Relaxed structures: Pm-3m NdHg(110) on P4/nmm LaOF(001)

5 cells of NdHg(110) on 6 of LaOF(001), with [1-1-2] along [120]; the film is strained by +1.3% and −4.5% in the plane and +2.7% along its normal. The learned potential PET-MAD placed the film on the substrate, for up to three pairs of terminations. DFT then relaxed up to 6 Å on each side of the interface, with the rest of the substrate held and the rest of the film rigid, and the same atoms of each slab alone.

The interface (48 F, 25 Hg, 48 La, 25 Nd and 48 O atoms), relaxed in r2SCAN+rVV10:
194
Lattice="4.0587 8.1174 0 -8.1174 8.1174 0 0 0 50.4" pbc="T T F"
F -4.033 4.056 6.974
F 0.025 4.056 6.974
F -8.092 8.115 6.974
F -4.033 8.115 6.974
F 0.025 8.115 6.974
F -4.033 12.174 6.974
La -0.001 2.022 8.33
La -4.06 6.081 8.33
La -0.001 6.081 8.33
La -4.06 10.14 8.33
La -0.001 10.14 8.33
La -4.06 14.198 8.33
O -2.03 6.087 9.484
O 2.029 6.087 9.484
O -6.089 10.146 9.484
O -2.03 10.146 9.484
O 2.029 10.146 9.484
O -2.03 14.205 9.484
O -0.001 0.001 9.725
O -4.059 4.059 9.725
O -0.001 4.059 9.725
O -4.06 8.118 9.725
O -0.001 8.118 9.725
O -4.059 12.177 9.725
La -2.035 4.058 10.864
La 2.024 4.058 10.864
La -6.094 8.117 10.864
La -2.035 8.117 10.864
La 2.024 8.117 10.864
La -2.035 12.175 10.864
F 0 0 12.525
F -2.029 2.029 12.525
F -4.059 4.059 12.525
F 0 4.059 12.525
F -6.088 6.088 12.525
F -2.029 6.088 12.525
F 2.029 6.088 12.525
F -4.059 8.117 12.525
F 0 8.117 12.525
F -6.088 10.147 12.525
F -2.029 10.147 12.525
F -4.059 12.176 12.525
La 0 2.029 14.169
La -4.059 6.088 14.169
La 0 6.088 14.169
La -4.059 10.147 14.169
La 0 10.147 14.169
La -4.059 14.205 14.169
O 0 0 15.423
O -2.029 2.029 15.423
O -4.059 4.059 15.423
O 0 4.059 15.423
O -6.088 6.088 15.423
O -2.029 6.088 15.423
O 2.029 6.088 15.423
O -4.059 8.117 15.423
O 0 8.117 15.423
O -6.088 10.147 15.423
O -2.029 10.147 15.423
O -4.059 12.176 15.423
La -2.029 4.059 16.678
La 2.029 4.059 16.678
La -6.088 8.117 16.678
La -2.029 8.117 16.678
La 2.029 8.117 16.678
La -2.029 12.176 16.678
F 0 0 18.322
F -2.029 2.029 18.322
F -4.059 4.059 18.322
F 0 4.059 18.322
F -6.088 6.088 18.322
F -2.029 6.088 18.322
F 2.029 6.088 18.322
F -4.059 8.117 18.322
F 0 8.117 18.322
F -6.088 10.147 18.322
F -2.029 10.147 18.322
F -4.059 12.176 18.322
La 0 2.029 19.966
La -4.059 6.088 19.966
La 0 6.088 19.966
La -4.059 10.147 19.966
La 0 10.147 19.966
La -4.059 14.205 19.966
O 0 0 21.22
O -2.029 2.029 21.22
O -4.059 4.059 21.22
O 0 4.059 21.22
O -6.088 6.088 21.22
O -2.029 6.088 21.22
O 2.029 6.088 21.22
O -4.059 8.117 21.22
O 0 8.117 21.22
O -6.088 10.147 21.22
O -2.029 10.147 21.22
O -4.059 12.176 21.22
La -2.029 4.059 22.475
La 2.029 4.059 22.475
La -6.088 8.117 22.475
La -2.029 8.117 22.475
La 2.029 8.117 22.475
La -2.029 12.176 22.475
F 0 0 24.119
F -2.029 2.029 24.119
F -4.059 4.059 24.119
F 0 4.059 24.119
F -6.088 6.088 24.119
F -2.029 6.088 24.119
F 2.029 6.088 24.119
F -4.059 8.117 24.119
F 0 8.117 24.119
F -6.088 10.147 24.119
F -2.029 10.147 24.119
F -4.059 12.176 24.119
La -0.019 2.028 25.761
La -4.04 6.122 25.789
La 0.009 6.098 25.782
La -4.055 10.123 25.785
La 0.007 10.153 25.752
La -4.063 14.19 25.757
O -4.07 16.202 26.934
O -4.037 4.082 27.027
O -6.083 6.1 27.035
O -2.001 6.103 26.974
O 2.036 6.065 27.044
O -0.002 8.16 26.988
O -6.127 10.135 26.952
O -2.007 10.159 26.978
O -4.079 12.149 27.045
O -2.035 2.038 27.08
O -0.009 4.059 27.091
O -4.024 8.124 27.135
La -2.024 12.162 28.211
La -2.034 4.105 28.26
La -6.144 8.146 28.258
La -1.952 8.125 28.341
La 2.046 8.097 28.253
La -6.088 12.138 28.282
F 0.125 6.869 29.386
F -0.002 0.886 29.492
F -5.222 10.106 29.51
F -2.58 6.082 29.638
F -2.283 10.299 29.77
F -0.275 12.251 30.078
Hg -4.47 13.404 31.165
Hg -0.035 3.571 31.636
Nd 0.652 6.596 31.632
Nd -0.236 0.311 31.739
Nd -2.841 5.169 31.766
Hg -5.627 6.909 31.788
Hg 1.05 9.84 31.771
Nd -5.195 10.234 31.802
Nd -1.859 11.509 31.802
Hg -2.32 8.309 32.092
Hg -1.063 5.934 34.382
Hg 2.164 7.582 34.405
Nd -3.233 13.941 34.416
Nd -1.431 2.725 34.497
Nd 1.786 4.337 34.5
Nd -4.016 7.482 34.503
Hg -6.776 9.102 34.493
Nd -0.602 9.162 34.486
Hg -3.456 10.711 34.485
Hg -0.317 12.376 34.544
Hg 0.116 3.503 37.19
Nd -2.725 5.126 37.19
Hg -5.566 6.75 37.19
Nd 0.522 6.75 37.19
Hg -2.319 8.373 37.19
Nd 3.769 8.373 37.19
Nd -5.16 9.997 37.19
Hg 0.928 9.997 37.19
Nd -1.913 11.62 37.19
Hg -4.754 13.244 37.19
Nd -1.508 2.686 39.959
Nd 1.739 4.31 39.959
Nd -3.943 7.557 39.959
Nd -0.697 9.18 39.959
Nd -3.132 14.051 39.959
Hg -1.098 5.938 40.242
Hg 2.149 7.561 40.242
Hg -6.78 9.185 40.242
Hg -3.533 10.808 40.242
Hg -0.286 12.432 40.242
Hg 0.118 3.482 42.755
Hg -5.564 6.729 42.755
Hg -2.317 8.353 42.755
Hg 0.93 9.976 42.755
Hg -4.752 13.223 42.755
Nd -2.721 5.105 43.013
Nd 0.526 6.729 43.013
Nd 3.773 8.352 43.013
Nd -5.156 9.976 43.013
Nd -1.909 11.599 43.013

The strained slab of Pm-3m NdHg(110) alone (25 Hg and 25 Nd atoms), relaxed in r2SCAN+rVV10:
50
Lattice="4.0587 8.1174 0 -8.1174 8.1174 0 0 0 25.6" pbc="T T F"
Hg 0.132 3.505 7.444
Nd -2.709 5.128 7.428
Hg -5.55 6.752 7.444
Nd 0.538 6.751 7.428
Hg -2.303 8.375 7.444
Nd 3.785 8.375 7.428
Nd -5.144 9.998 7.428
Hg 0.944 9.998 7.444
Nd -1.897 11.622 7.428
Hg -4.738 13.245 7.444
Hg -1.086 5.941 10.023
Hg 2.161 7.565 10.023
Hg -6.768 9.188 10.023
Hg -3.522 10.812 10.023
Hg -0.275 12.435 10.023
Nd -1.492 2.694 10.108
Nd 1.755 4.318 10.108
Nd -3.927 7.565 10.108
Nd -0.68 9.188 10.108
Nd -3.115 14.059 10.108
Hg 0.13 3.51 12.793
Nd -2.711 5.133 12.793
Hg -5.552 6.757 12.793
Nd 0.536 6.757 12.793
Hg -2.305 8.38 12.793
Nd 3.783 8.38 12.793
Nd -5.146 10.004 12.793
Hg 0.942 10.004 12.793
Nd -1.899 11.627 12.793
Hg -4.74 13.251 12.793
Nd -1.494 2.693 15.562
Nd 1.752 4.317 15.562
Nd -3.93 7.564 15.562
Nd -0.683 9.187 15.562
Nd -3.118 14.057 15.562
Hg -1.084 5.945 15.845
Hg 2.163 7.568 15.845
Hg -6.766 9.192 15.845
Hg -3.519 10.815 15.845
Hg -0.272 12.439 15.845
Hg 0.132 3.489 18.358
Hg -5.55 6.736 18.358
Hg -2.303 8.36 18.358
Hg 0.944 9.983 18.358
Hg -4.738 13.23 18.358
Nd -2.707 5.112 18.616
Nd 0.54 6.736 18.616
Nd 3.787 8.359 18.616
Nd -5.142 9.982 18.616
Nd -1.895 11.606 18.616
